Relaxed crystal structures

Hf2TaSe6 (P-31m), relaxed in r2SCAN+D4:
{"group": "P-31m", "cell": {"a": 6.34, "c": 6.305}, "sites": [["Ta", "1a", 0, 0, 0], ["Hf", "2c", "1/3", "2/3", 0], ["Se", "6k", 0.3259, 0, 0.252]]}

AlTa4Se9 (P3m1), relaxed in r2SCAN+D4:
{"group": "P3m1", "cell": {"a": 6.924, "c": 9.845}, "sites": [["Ta", "3d", 0.1767, 0.8233, 0.2], ["Ta", "1c", "2/3", "1/3", 0.2032], ["Se", "3d", 0.8369, 0.1631, 0.3703], ["Se", "1b", "1/3", "2/3", 0.3785], ["Se", "3d", 0.8334, 0.1666, 0.0393], ["Se", "1b", "1/3", "2/3", 0.0225], ["Al", "1a", 0, 0, 0.5292], ["Se", "1a", 0, 0, 0.7493]]}

Ta4TeSe4S3 (R3m), relaxed in r2SCAN+D4:
{"group": "R3m", "cell": {"a": 6.888, "c": 19.923}, "sites": [["Ta", "9b", 0.1782, 0.8218, 0.1], ["Ta", "3a", "2/3", "1/3", 0.0999], ["Te", "3a", 0, 0, 0.1924], ["S", "9b", 0.5024, 0.4976, 0.1755], ["Se", "3a", 0, 0, 0.0227], ["Se", "9b", 0.5028, 0.4972, 0.0137]]}

Ta4Se9 (R3m), relaxed in r2SCAN+D4:
{"group": "R3m", "cell": {"a": 6.946, "c": 24.671}, "sites": [["Ta", "9b", 0.1802, 0.8198, 0.1], ["Ta", "3a", "2/3", "1/3", 0.1013], ["Se", "3a", 0, 0, 0.1601], ["Se", "9b", 0.5011, 0.4989, 0.1695], ["Se", "3a", 0, 0, 0.0395], ["Se", "9b", 0.5027, 0.4973, 0.0321], ["Se", "3a", 0, 0, 0.2517]]}

Ta4Se9 (Cm), no spin, relaxed in r2SCAN+D4:
{"group": "Cm", "cell": {"a": 12.03, "b": 6.941, "c": 9.411, "beta": 119.22}, "sites": [["Ta", "2a", 0.1802, 0, 0], ["Ta", "4b", 0.9101, 0.2695, 0.0017], ["Ta", "2a", 0.6694, 0, 0.0048], ["Se", "2a", 0.0695, 0, 0.1822], ["Se", "2a", 0.5817, 0, 0.2095], ["Se", "4b", 0.3294, 0.2513, 0.2099], ["Se", "2a", 0.9305, 0, 0.8196], ["Se", "2a", 0.4268, 0, 0.7998], ["Se", "4b", 0.1704, 0.2535, 0.7961], ["Se", "2a", 0.1867, 0, 0.4584]]}

Ta4AsSe8 (R3m), no spin, relaxed in r2SCAN+D4:
{"group": "R3m", "cell": {"a": 6.964, "c": 24.447}, "sites": [["Ta", "9b", 0.179, 0.821, 0.1], ["Ta", "3a", "2/3", "1/3", 0.1015], ["As", "3a", 0, 0, 0.1602], ["Se", "9b", 0.501, 0.499, 0.1698], ["Se", "3a", 0, 0, 0.0385], ["Se", "9b", 0.5032, 0.4968, 0.0316], ["Se", "3a", 0, 0, 0.2514]]}

Ta4Se9 (P3m1), no spin, relaxed in r2SCAN+D4:
{"group": "P3m1", "cell": {"a": 6.935, "c": 8.008}, "sites": [["Ta", "3d", 0.1805, 0.8195, 0.3], ["Ta", "1c", "2/3", "1/3", 0.2997], ["Se", "1a", 0, 0, 0.4863], ["Se", "3d", 0.502, 0.498, 0.5124], ["Se", "1a", 0, 0, 0.1167], ["Se", "3d", 0.5022, 0.4978, 0.0878], ["Se", "1a", 0, 0, 0.7827]]}

Ta4TeSe7S (P3m1), relaxed in r2SCAN+D4:
{"group": "P3m1", "cell": {"a": 7.013, "c": 8.232}, "sites": [["Ta", "3d", 0.1833, 0.8167, 0.3], ["Ta", "1c", "2/3", "1/3", 0.2974], ["Te", "1a", 0, 0, 0.5064], ["Se", "3d", 0.5025, 0.4975, 0.5056], ["Se", "1a", 0, 0, 0.1359], ["Se", "3d", 0.5032, 0.4968, 0.0937], ["S", "1a", 0, 0, 0.7854]]}

GaTa4Se9 (P3m1), relaxed in r2SCAN+D4:
{"group": "P3m1", "cell": {"a": 6.925, "c": 10.042}, "sites": [["Ta", "3d", 0.1766, 0.8234, 0.2], ["Ta", "1c", "2/3", "1/3", 0.2045], ["Se", "3d", 0.8385, 0.1615, 0.3657], ["Se", "1b", "1/3", "2/3", 0.3748], ["Se", "3d", 0.8332, 0.1668, 0.0425], ["Se", "1b", "1/3", "2/3", 0.026], ["Ga", "1a", 0, 0, 0.5391], ["Se", "1a", 0, 0, 0.7548]]}

Cu8AlTa21Se43 (P3), relaxed in r2SCAN+D4:
{"group": "P3", "cell": {"a": 9.212, "c": 23.385}, "sites": [["Se", "3d", 0.8138, 0.7636, 0.0159], ["Se", "3d", 0.5273, 0.9034, 0.0141], ["Se", "1c", "2/3", "1/3", 0.0158], ["Ta", "3d", 0.1881, 0.2388, 0.0865], ["Ta", "3d", 0.472, 0.0871, 0.0835], ["Ta", "1b", "1/3", "2/3", 0.0844], ["Se", "3d", 0.8037, 0.7518, 0.1582], ["Se", "3d", 0.514, 0.9015, 0.1568], ["Se", "1c", "2/3", "1/3", 0.152], ["Cu", "3d", 0.1933, 0.245, 0.2093], ["Cu", "1c", "2/3", "1/3", 0.251], ["Se", "3d", 0.1894, 0.2373, 0.308], ["Se", "3d", 0.4744, 0.0874, 0.3021], ["Se", "1b", "1/3", "2/3", 0.3035], ["Ta", "3d", 0.7978, 0.7448, 0.3752], ["Ta", "3d", 0.5154, 0.9017, 0.3752], ["Ta", "1c", "2/3", "1/3", 0.3751], ["Se", "3d", 0.1893, 0.2372, 0.4428], ["Se", "3d", 0.474, 0.0869, 0.4482], ["Se", "1b", "1/3", "2/3", 0.4468], ["Cu", "1c", "2/3", "1/3", 0.4978], ["Cu", "3d", 0.1934, 0.2443, 0.5416], ["Se", "3d", 0.8037, 0.7523, 0.594], ["Se", "3d", 0.5105, 0.9023, 0.5918], ["Se", "1c", "2/3", "1/3", 0.5962], ["Ta", "3d", 0.1975, 0.2487, 0.6626], ["Ta", "3d", 0.4806, 0.0928, 0.6658], ["Ta", "1b", "1/3", "2/3", 0.6649], ["Se", "3d", 0.8139, 0.7655, 0.7338], ["Se", "3d", 0.5237, 0.9026, 0.7361], ["Se", "1c", "2/3", "1/3", 0.7357], ["Al", "1a", 0, 0, 0.7998], ["Se", "1a", 0, 0, 0.8925]]}

LiTa4Se8 (C2/m), relaxed in r2SCAN+rVV10:
{"group": "C2/m", "cell": {"a": 12, "b": 6.928, "c": 13.125, "beta": 90.31}, "sites": [["Li", "2a", 0, 0, 0], ["Li", "2b", 0, 0.5, 0], ["Ta", "4i", -0.0112, 0, 0.258], ["Ta", "4i", 0.4965, 0, 0.2589], ["Ta", "8j", 0.7542, 0.2388, 0.2578], ["Se", "4i", 0.3291, 0, 0.1319], ["Se", "4i", 0.8287, 0, 0.1242], ["Se", "8j", 0.5824, 0.2512, 0.1334], ["Se", "4i", 0.3309, 0, 0.3819], ["Se", "4i", 0.8325, 0, 0.389], ["Se", "8j", 0.5835, 0.2522, 0.3802]]}

Li6AlTa24Se49 (Cm), relaxed in r2SCAN+D4:
{"group": "Cm", "cell": {"a": 12.016, "b": 20.822, "c": 16.605, "beta": 97.07}, "sites": [["Li", "2a", 0.0007, 0, 0.0006], ["Li", "4b", 0.0001, 0.3335, -0.0005], ["Li", "2a", 0.5, 0, 0], ["Li", "4b", 0.0011, 0.167, 0.0002], ["Ta", "2a", 0.0487, 0, 0.2037], ["Ta", "4b", 0.0482, 0.334, 0.2058], ["Ta", "2a", 0.5406, 0, 0.2059], ["Ta", "4b", 0.5414, 0.3321, 0.2059], ["Ta", "4b", 0.2818, 0.0804, 0.2057], ["Ta", "4b", 0.2836, 0.2539, 0.2056], ["Ta", "4b", 0.2808, 0.4124, 0.2035], ["Ta", "2a", 0.9529, 0, 0.7948], ["Ta", "4b", 0.9533, 0.3334, 0.7934], ["Ta", "2a", 0.4609, 0, 0.7926], ["Ta", "4b", 0.46, 0.3334, 0.793], ["Ta", "4b", 0.7191, 0.0796, 0.7941], ["Ta", "4b", 0.7183, 0.2537, 0.7936], ["Ta", "4b", 0.7183, 0.4132, 0.794], ["Se", "2a", 0.6894, 0, 0.1049], ["Se", "4b", 0.6902, 0.3329, 0.1054], ["Se", "2a", 0.19, 0, 0.0995], ["Se", "4b", 0.1888, 0.333, 0.099], ["Se", "4b", 0.4365, 0.0835, 0.1067], ["Se", "4b", 0.4372, 0.2492, 0.1065], ["Se", "4b", 0.4373, 0.4164, 0.1069], ["Se", "2a", 0.7244, 0, 0.3057], ["Se", "4b", 0.7241, 0.3327, 0.305], ["Se", "2a", 0.222, 0, 0.3097], ["Se", "4b", 0.2233, 0.3337, 0.31], ["Se", "4b", 0.4696, 0.0838, 0.3032], ["Se", "4b", 0.4712, 0.2486, 0.3035], ["Se", "4b", 0.4702, 0.4174, 0.3034], ["Se", "2a", 0.3116, 0, 0.8939], ["Se", "4b", 0.3112, 0.3332, 0.8941], ["Se", "2a", 0.8117, 0, 0.9008], ["Se", "4b", 0.812, 0.3332, 0.8995], ["Se", "4b", 0.5641, 0.0837, 0.8927], ["Se", "4b", 0.5641, 0.2495, 0.8926], ["Se", "4b", 0.5643, 0.4169, 0.8937], ["Se", "2a", 0.2777, 0, 0.6948], ["Se", "4b", 0.2773, 0.3334, 0.6947], ["Se", "2a", 0.7787, 0, 0.6898], ["Se", "4b", 0.778, 0.3334, 0.689], ["Se", "4b", 0.5309, 0.0841, 0.696], ["Se", "4b", 0.5305, 0.2492, 0.696], ["Se", "4b", 0.5309, 0.4173, 0.6978], ["Al", "2a", 0.9077, 0, 0.3951], ["Se", "2a", -0.0704, 0, 0.527]]}

Li6AlTa24Se49 (Cm), relaxed in r2SCAN+rVV10:
{"group": "Cm", "cell": {"a": 11.998, "b": 20.787, "c": 16.502, "beta": 97.61}, "sites": [["Li", "2a", 0.0007, 0, 0.0006], ["Li", "4b", 0.0001, 0.3335, -0.0004], ["Li", "2a", 0.5, 0, 0], ["Li", "4b", 0.0011, 0.167, 0.0003], ["Ta", "2a", 0.0515, 0, 0.2048], ["Ta", "4b", 0.0508, 0.3341, 0.2069], ["Ta", "2a", 0.5427, 0, 0.2068], ["Ta", "4b", 0.5443, 0.3322, 0.2069], ["Ta", "4b", 0.2844, 0.0803, 0.2068], ["Ta", "4b", 0.2864, 0.254, 0.2068], ["Ta", "4b", 0.2837, 0.4125, 0.2046], ["Ta", "2a", 0.9501, 0, 0.7945], ["Ta", "4b", 0.9505, 0.3334, 0.7927], ["Ta", "2a", 0.4584, 0, 0.792], ["Ta", "4b", 0.4568, 0.3334, 0.7924], ["Ta", "4b", 0.7165, 0.0796, 0.7934], ["Ta", "4b", 0.7155, 0.2538, 0.7929], ["Ta", "4b", 0.7157, 0.4133, 0.7934], ["Se", "2a", 0.6907, 0, 0.1052], ["Se", "4b", 0.6918, 0.3329, 0.1056], ["Se", "2a", 0.1913, 0, 0.0995], ["Se", "4b", 0.1902, 0.3329, 0.0992], ["Se", "4b", 0.4376, 0.0836, 0.107], ["Se", "4b", 0.4385, 0.2492, 0.1069], ["Se", "4b", 0.4385, 0.4164, 0.1072], ["Se", "2a", 0.7276, 0, 0.3073], ["Se", "4b", 0.7283, 0.3327, 0.3069], ["Se", "2a", 0.2262, 0, 0.3118], ["Se", "4b", 0.2275, 0.3338, 0.312], ["Se", "4b", 0.4736, 0.0839, 0.3051], ["Se", "4b", 0.4754, 0.2486, 0.3053], ["Se", "4b", 0.4745, 0.4172, 0.3053], ["Se", "2a", 0.3103, 0, 0.8942], ["Se", "4b", 0.3095, 0.3332, 0.8945], ["Se", "2a", 0.81, 0, 0.9012], ["Se", "4b", 0.8105, 0.3332, 0.8998], ["Se", "4b", 0.5628, 0.0837, 0.8928], ["Se", "4b", 0.5627, 0.2495, 0.8926], ["Se", "4b", 0.5631, 0.4169, 0.894], ["Se", "2a", 0.2737, 0, 0.6932], ["Se", "4b", 0.273, 0.3333, 0.693], ["Se", "2a", 0.7745, 0, 0.6884], ["Se", "4b", 0.7738, 0.3334, 0.6874], ["Se", "4b", 0.5269, 0.0841, 0.6944], ["Se", "4b", 0.5262, 0.2493, 0.6945], ["Se", "4b", 0.527, 0.4172, 0.6969], ["Al", "2a", 0.912, 0, 0.3963], ["Se", "2a", -0.0695, 0, 0.5294]]}

LiTa4Se8 (C2/m), no spin, relaxed in r2SCAN+D4:
{"group": "C2/m", "cell": {"a": 12.016, "b": 6.938, "c": 13.23, "beta": 90.27}, "sites": [["Li", "2a", 0, 0, 0], ["Li", "2b", 0, 0.5, 0], ["Ta", "4i", -0.0115, 0, 0.2569], ["Ta", "4i", 0.4963, 0, 0.2578], ["Ta", "8j", 0.7539, 0.2387, 0.2566], ["Se", "4i", 0.3291, 0, 0.132], ["Se", "4i", 0.8287, 0, 0.1243], ["Se", "8j", 0.5821, 0.2512, 0.1333], ["Se", "4i", 0.3305, 0, 0.3797], ["Se", "4i", 0.8321, 0, 0.3868], ["Se", "8j", 0.5832, 0.2523, 0.378]]}

Li6AlTa24Se49 (C2/m), relaxed in r2SCAN+D4:
{"group": "C2/m", "cell": {"a": 12.031, "b": 20.823, "c": 15.383, "beta": 114.16}, "sites": [["Al", "2a", 0, 0, 0], ["Li", "4g", 0, 0.1704, 0], ["Li", "4g", 0, 0.3404, 0], ["Li", "4e", 0.25, 0.25, 0], ["Ta", "4i", 0.1139, 0, 0.2357], ["Ta", "8j", 0.119, 0.3345, 0.2407], ["Ta", "4i", 0.6311, 0, 0.2379], ["Ta", "8j", 0.6227, 0.333, 0.2383], ["Ta", "8j", 0.8791, 0.0795, 0.2384], ["Ta", "8j", 0.8791, 0.2543, 0.2401], ["Ta", "8j", 0.8762, 0.4127, 0.2338], ["Se", "4i", 0.3999, 0, 0.1208], ["Se", "8j", 0.3945, 0.333, 0.1219], ["Se", "4i", 0.8841, 0, 0.1098], ["Se", "8j", 0.8942, 0.3336, 0.1148], ["Se", "8j", 0.6495, 0.0838, 0.1223], ["Se", "8j", 0.6476, 0.2487, 0.1227], ["Se", "8j", 0.6442, 0.4171, 0.1158], ["Se", "4i", 0.5121, 0, 0.3446], ["Se", "8j", 0.5178, 0.3331, 0.3547], ["Se", "4i", 1.023, 0, 0.3602], ["Se", "8j", 1.0205, 0.3352, 0.3606], ["Se", "8j", 0.7723, 0.084, 0.3562], ["Se", "8j", 0.7687, 0.2496, 0.3548], ["Se", "8j", 0.766, 0.4186, 0.3485], ["Se", "2d", 0.5, 0, 0.5]]}

Li6AlTa24Se49 (Cm), relaxed in r2SCAN+D4:
{"group": "Cm", "cell": {"a": 30.031, "b": 17.39, "c": 7.026, "beta": 106.57}, "sites": [["Al", "2a", -0.0184, 0, 0.0031], ["Ta", "2a", 0.2023, 0, -0.0017], ["Ta", "2a", 0.3998, 0, 0.0009], ["Ta", "2a", 0.6037, 0, 0.0004], ["Ta", "2a", 0.7977, 0, -0.0013], ["Ta", "4b", 0.1072, 0.122, -0.0039], ["Ta", "4b", 0.2974, 0.0942, -0.0018], ["Ta", "4b", 0.4981, 0.1044, -0.0005], ["Ta", "4b", 0.701, 0.0957, 0.0003], ["Ta", "4b", 0.8992, 0.1044, -0.0006], ["Ta", "4b", -0.0019, 0.2063, 0.0016], ["Ta", "4b", 0.1983, 0.2002, -0.0017], ["Ta", "4b", 0.4029, 0.1996, -0.0007], ["Ta", "4b", 0.6014, 0.2024, -0.0001], ["Ta", "4b", 0.7984, 0.1961, -0.0013], ["Se", "2a", 0.2831, 0, 0.255], ["Se", "2a", 0.4833, 0, 0.2419], ["Se", "2a", 0.6848, 0, 0.2531], ["Se", "2a", 0.8825, 0, 0.2397], ["Se", "4b", 0.1843, 0.0978, 0.2525], ["Se", "4b", 0.3819, 0.1008, 0.2407], ["Se", "4b", 0.5831, 0.0996, 0.2397], ["Se", "4b", 0.7837, 0.0995, 0.25], ["Se", "4b", 0.9837, 0.1024, 0.2487], ["Se", "4b", 0.0817, 0.2005, 0.2534], ["Se", "4b", 0.2821, 0.2001, 0.2387], ["Se", "4b", 0.4831, 0.1987, 0.2564], ["Se", "4b", 0.6842, 0.1975, 0.2447], ["Se", "4b", 0.8821, 0.202, 0.2447], ["Se", "2a", 0.0624, 0, 0.9973], ["Se", "2a", 0.2488, 0, 0.7414], ["Se", "2a", 0.4512, 0, 0.7594], ["Se", "2a", 0.6517, 0, 0.746], ["Se", "2a", 0.8511, 0, 0.76], ["Se", "4b", 0.1498, 0.0974, 0.742], ["Se", "4b", 0.3497, 0.0996, 0.7588], ["Se", "4b", 0.5509, 0.1, 0.7606], ["Se", "4b", 0.7502, 0.0995, 0.7486], ["Se", "4b", 0.9506, 0.1031, 0.7545], ["Se", "4b", 0.0478, 0.2011, 0.7472], ["Se", "4b", 0.2509, 0.2002, 0.7576], ["Se", "4b", 0.45, 0.1992, 0.7425], ["Se", "4b", 0.6508, 0.1967, 0.7547], ["Se", "4b", 0.849, 0.2011, 0.754], ["Li", "2a", 0.9631, 0, 0.5019], ["Li", "2a", 0.5664, 0, 0.5061], ["Li", "4b", 0.1691, 0.206, 0.5061], ["Li", "4b", 0.3642, 0.1969, 0.5053]]}

Al5Ta24Se49 (Pm), relaxed in r2SCAN+D4:
{"group": "Pm", "cell": {"a": 12.006, "b": 6.931, "c": 22.509, "beta": 89.93}, "sites": [["Ta", "1a", 0, 0, 0.0976], ["Ta", "1b", 0.4989, 0.5, 0.0976], ["Ta", "1a", 0.489, 0, 0.0999], ["Ta", "1b", 0.9885, 0.5, 0.0995], ["Ta", "2c", 0.2551, 0.2336, 0.0996], ["Ta", "2c", 0.7551, 0.2659, 0.0998], ["Ta", "1a", -0.0012, 0, 0.3817], ["Ta", "1b", 0.4988, 0.5, 0.3818], ["Ta", "1a", 0.5081, 0, 0.3818], ["Ta", "1b", 0.0081, 0.5, 0.3818], ["Ta", "2c", 0.7446, 0.2359, 0.3819], ["Ta", "2c", 0.2445, 0.2639, 0.3817], ["Ta", "1a", 0.0011, 0, 0.6645], ["Ta", "1b", 0.4956, 0.5, 0.6641], ["Ta", "1a", 0.4855, 0, 0.6617], ["Ta", "1b", 0.9879, 0.5, 0.6633], ["Ta", "2c", 0.2544, 0.2339, 0.6634], ["Ta", "2c", 0.754, 0.2695, 0.6616], ["Se", "1a", 0.3335, 0, 0.022], ["Se", "1b", 0.8327, 0.5, 0.0219], ["Se", "1a", 0.8311, 0, 0.0284], ["Se", "1b", 0.3305, 0.5, 0.0277], ["Se", "2c", 0.0843, 0.2535, 0.0277], ["Se", "2c", 0.5843, 0.2467, 0.0286], ["Se", "1a", 0.3325, 0, 0.1771], ["Se", "1b", 0.8329, 0.5, 0.1771], ["Se", "1a", 0.8315, 0, 0.1729], ["Se", "1b", 0.3308, 0.5, 0.1727], ["Se", "2c", 0.0837, 0.2527, 0.1726], ["Se", "2c", 0.5835, 0.2479, 0.173], ["Se", "1a", 0.6659, 0, 0.3054], ["Se", "1b", 0.1658, 0.5, 0.3053], ["Se", "1a", 0.1688, 0, 0.3086], ["Se", "1b", 0.669, 0.5, 0.3089], ["Se", "2c", 0.9143, 0.2548, 0.3087], ["Se", "2c", 0.4143, 0.2453, 0.3087], ["Se", "1a", 0.6655, 0, 0.4583], ["Se", "1b", 0.1656, 0.5, 0.4581], ["Se", "1a", 0.1684, 0, 0.4547], ["Se", "1b", 0.6684, 0.5, 0.4549], ["Se", "2c", 0.9141, 0.2545, 0.4549], ["Se", "2c", 0.4139, 0.2452, 0.4549], ["Se", "1a", 0.3306, 0, 0.5852], ["Se", "1b", 0.8331, 0.5, 0.5847], ["Se", "1a", 0.8302, 0, 0.5905], ["Se", "1b", 0.3291, 0.5, 0.5899], ["Se", "2c", 0.0836, 0.2538, 0.5902], ["Se", "2c", 0.5824, 0.2471, 0.59], ["Se", "1a", 0.332, 0, 0.7409], ["Se", "1b", 0.8312, 0.5, 0.7404], ["Se", "1a", 0.8279, 0, 0.7347], ["Se", "1b", 0.3286, 0.5, 0.7356], ["Se", "2c", 0.0835, 0.254, 0.7353], ["Se", "2c", 0.5828, 0.2447, 0.735], ["Se", "1a", 0.6651, 0, 0.9004], ["Al", "1a", -0.0007, 0, 0.2413], ["Al", "1b", 0.4995, 0.5, 0.2415], ["Al", "1a", -0.0009, 0, 0.5221], ["Al", "1b", 0.4984, 0.5, 0.5218], ["Al", "1a", 0.6657, 0, 0.8044]]}

Al5Ta24Se49 (Cm), relaxed in r2SCAN+D4:
{"group": "Cm", "cell": {"a": 29.963, "b": 17.298, "c": 6.79, "beta": 107.19}, "sites": [["Al", "2a", -0.0184, 0, 0.003], ["Ta", "2a", 0.205, 0, -0.0086], ["Ta", "2a", 0.4069, 0, -0.0009], ["Ta", "2a", 0.6053, 0, -0.0035], ["Ta", "2a", 0.8039, 0, -0.0016], ["Ta", "4b", 0.1115, 0.1131, -0.0132], ["Ta", "4b", 0.3009, 0.096, -0.0109], ["Ta", "4b", 0.5019, 0.1028, -0.0022], ["Ta", "4b", 0.7074, 0.0966, -0.0008], ["Ta", "4b", 0.9022, 0.103, 0.0024], ["Ta", "4b", 0.0007, 0.2034, 0.0019], ["Ta", "4b", 0.2026, 0.1979, -0.0085], ["Ta", "4b", 0.4062, 0.1995, -0.0048], ["Ta", "4b", 0.6007, 0.202, -0.0087], ["Ta", "4b", 0.8015, 0.1954, -0.006], ["Se", "2a", 0.2871, 0, 0.253], ["Se", "2a", 0.4893, 0, 0.2543], ["Se", "2a", 0.6881, 0, 0.2546], ["Se", "2a", 0.8879, 0, 0.2551], ["Se", "4b", 0.1888, 0.1006, 0.2628], ["Se", "4b", 0.3854, 0.1018, 0.2471], ["Se", "4b", 0.5871, 0.1006, 0.2485], ["Se", "4b", 0.7889, 0.0992, 0.2596], ["Se", "4b", 0.9868, 0.1032, 0.2607], ["Se", "4b", 0.0886, 0.1973, 0.258], ["Se", "4b", 0.2878, 0.1998, 0.2456], ["Se", "4b", 0.4872, 0.1984, 0.2609], ["Se", "4b", 0.6862, 0.2016, 0.2456], ["Se", "4b", 0.8856, 0.2053, 0.2536], ["Se", "2a", 0.0639, 0, 1.0182], ["Se", "2a", 0.2517, 0, 0.7273], ["Se", "2a", 0.4545, 0, 0.7412], ["Se", "2a", 0.654, 0, 0.742], ["Se", "2a", 0.8545, 0, 0.7469], ["Se", "4b", 0.1521, 0.096, 0.7162], ["Se", "4b", 0.3531, 0.0968, 0.7414], ["Se", "4b", 0.5529, 0.0994, 0.7426], ["Se", "4b", 0.7532, 0.0974, 0.7348], ["Se", "4b", 0.9524, 0.1019, 0.7448], ["Se", "4b", 0.0503, 0.1956, 0.7391], ["Se", "4b", 0.2544, 0.2013, 0.7359], ["Se", "4b", 0.4546, 0.1997, 0.7273], ["Se", "4b", 0.6525, 0.1953, 0.7428], ["Se", "4b", 0.8519, 0.1989, 0.7385], ["Al", "4b", 0.172, 0.2077, 0.5137], ["Al", "4b", 0.3705, 0.1983, 0.5136]]}

Al5Ta24Se49 (Pm), relaxed in r2SCAN+D4:
{"group": "Pm", "cell": {"a": 12.01, "b": 6.935, "c": 20.441, "beta": 98.36}, "sites": [["Ta", "1a", 0.9361, 0, 0.0895], ["Ta", "1b", 0.4326, 0.5, 0.0869], ["Ta", "1a", 0.4227, 0, 0.0887], ["Ta", "1b", 0.9205, 0.5, 0.0924], ["Ta", "2c", 0.1894, 0.2335, 0.0913], ["Ta", "2c", 0.6839, 0.2724, 0.087], ["Ta", "1a", 0.0091, 0, 0.4023], ["Ta", "1b", 0.5087, 0.5, 0.4031], ["Ta", "1a", 0.5181, 0, 0.403], ["Ta", "1b", 0.018, 0.5, 0.4022], ["Ta", "2c", 0.7543, 0.2362, 0.4032], ["Ta", "2c", 0.2546, 0.2635, 0.4024], ["Ta", "1a", 0.0979, 0, 0.712], ["Ta", "1b", 0.5851, 0.5, 0.7219], ["Ta", "1a", 0.5764, 0, 0.7177], ["Ta", "1b", 0.0774, 0.5, 0.7139], ["Ta", "2c", 0.3417, 0.2337, 0.7176], ["Ta", "2c", 0.8375, 0.2772, 0.7123], ["Se", "1a", 0.2435, 0, 0.0038], ["Se", "1b", 0.7467, 0.5, 0.0012], ["Se", "1a", 0.7451, 0, 0.0068], ["Se", "1b", 0.2432, 0.5, 0.01], ["Se", "2c", 0.0003, 0.2612, 0.014], ["Se", "2c", 0.4944, 0.2474, 0.0069], ["Se", "1a", 0.2898, 0, 0.1766], ["Se", "1b", 0.7825, 0.5, 0.1755], ["Se", "1a", 0.7791, 0, 0.1662], ["Se", "1b", 0.2855, 0.5, 0.1712], ["Se", "2c", 0.0373, 0.2537, 0.1732], ["Se", "2c", 0.5369, 0.2465, 0.1696], ["Se", "1a", 0.6547, 0, 0.318], ["Se", "1b", 0.1549, 0.5, 0.3173], ["Se", "1a", 0.1586, 0, 0.3211], ["Se", "1b", 0.6583, 0.5, 0.3218], ["Se", "2c", 0.9029, 0.2539, 0.321], ["Se", "2c", 0.4048, 0.2457, 0.3213], ["Se", "1a", 0.6967, 0, 0.4882], ["Se", "1b", 0.1968, 0.5, 0.487], ["Se", "1a", 0.199, 0, 0.4837], ["Se", "1b", 0.6984, 0.5, 0.4845], ["Se", "2c", 0.9447, 0.2544, 0.4837], ["Se", "2c", 0.4437, 0.2449, 0.4842], ["Se", "1a", 0.3997, 0, 0.6318], ["Se", "1b", 0.8994, 0.5, 0.6263], ["Se", "1a", 0.8965, 0, 0.6329], ["Se", "1b", 0.4011, 0.5, 0.6376], ["Se", "2c", 0.1551, 0.2599, 0.6318], ["Se", "2c", 0.6466, 0.249, 0.6365], ["Se", "1a", 0.4404, 0, 0.8045], ["Se", "1b", 0.9424, 0.5, 0.8006], ["Se", "1a", 0.9379, 0, 0.7795], ["Se", "1b", 0.4356, 0.5, 0.7994], ["Se", "2c", 0.189, 0.2527, 0.7958], ["Se", "2c", 0.6949, 0.2419, 0.8005], ["Se", "1a", 0.9611, 0, 0.8938], ["Al", "1a", 0.9689, 0, 0.2463], ["Al", "1b", 0.4717, 0.5, 0.2463], ["Al", "1a", 0.0489, 0, 0.5584], ["Al", "1b", 0.5453, 0.5, 0.5583], ["Al", "1a", 0.7644, 0, 0.8882]]}
